Relaxed structures: In0.1875Al0.6875Ga0.125As/Al0.875Ga0.125As0.8125P0.1875 on GaAs(001)

Each layer is strained to the substrate's lattice, and an alloy is one quasirandom cell.

A superlattice of the two layers (Al37As43Ga6In5P5), relaxed in r2SCAN:
96
Lattice="7.9917 0 0 0 7.9917 0 0 0 34.2713" pbc="T T T"
Al 7.959 4.012 0.739
Al 4.027 4.052 0.707
Al 4.02 7.932 0.715
In 7.973 7.979 0.754
As 2.003 4.107 2.094
As 5.985 3.992 2.201
As 2.109 7.885 2.201
As 5.885 0.003 2.285
Al 5.981 5.977 3.646
In 2.023 2.025 3.657
Al 5.969 2.012 3.675
Al 2.012 5.97 3.672
As 4.014 5.974 5.093
As 7.974 5.981 5.069
As 4.091 2.004 5.215
As 7.901 1.997 5.17
Al 7.956 4.02 6.55
Ga 7.957 7.954 6.547
Al 4.027 4.025 6.557
Al 4.026 7.951 6.55
As 2.004 4.084 7.897
As 1.999 7.901 7.919
As 5.983 4.002 8.009
As 5.987 7.98 8.029
In 2.019 2.007 9.444
Al 5.978 2.01 9.444
Ga 2.012 5.98 9.427
Al 5.981 5.978 9.433
As 7.983 5.897 10.806
As 7.893 2.094 10.922
As 4.01 5.994 10.889
As 4.098 1.995 11.006
Al 4.023 4.028 12.371
Al 7.964 4.032 12.371
Al 4.031 7.959 12.372
In 7.951 7.955 12.377
As 1.996 4.095 13.744
As 5.994 4.02 13.847
As 2.096 7.895 13.822
As 5.888 7.982 13.951
In 2.006 2.014 15.309
Al 5.98 2.029 15.303
Al 2.016 5.981 15.299
Al 5.978 5.974 15.325
As 0.004 6.002 16.717
As 4.097 2.009 16.834
As 7.885 1.998 16.822
As 3.994 5.983 16.752
Ga 4.006 4.016 18.203
Al 7.983 4.031 18.174
Al 4.052 7.972 18.197
Al 7.934 7.963 18.201
As 1.993 4.01 19.597
As 5.999 4.026 19.606
As 2.003 7.983 19.554
P 5.987 7.965 19.586
Al 5.991 1.953 20.927
Al 1.999 1.982 20.972
Al 2.043 6.015 21.013
Ga 5.953 6.041 20.999
As 4.01 1.985 22.364
As 7.976 1.983 22.362
P 4.004 6.015 22.38
As 7.988 6.013 22.379
Al 4.005 4.039 23.721
Al 7.948 0.003 23.802
Al 7.983 3.996 23.756
Al 4.037 7.957 23.767
As 2.003 7.988 25.15
As 2.005 4.003 25.157
As 5.986 4.003 25.159
P 5.986 7.987 25.151
Al 5.99 1.953 26.521
Al 5.997 6.041 26.528
Al 1.999 1.988 26.566
Al 1.993 6.007 26.574
As 4.009 1.966 27.952
As 7.976 1.978 27.972
As 4.01 6.026 27.954
As 7.976 6.015 27.974
Ga 4.005 3.995 29.314
Al 4.036 0.001 29.415
Al 7.984 4.002 29.362
Al 7.952 7.987 29.43
As 2.025 4.004 30.748
As 5.968 3.988 30.751
As 2.009 7.985 30.803
P 5.984 7.989 30.791
Al 5.969 1.966 32.143
Ga 5.936 6.013 32.139
Al 2.025 2.016 32.176
Al 2.066 5.977 32.205
As 7.983 2.092 33.517
As 7.971 5.903 33.49
As 4.007 1.991 33.619
P 4.028 5.997 33.582
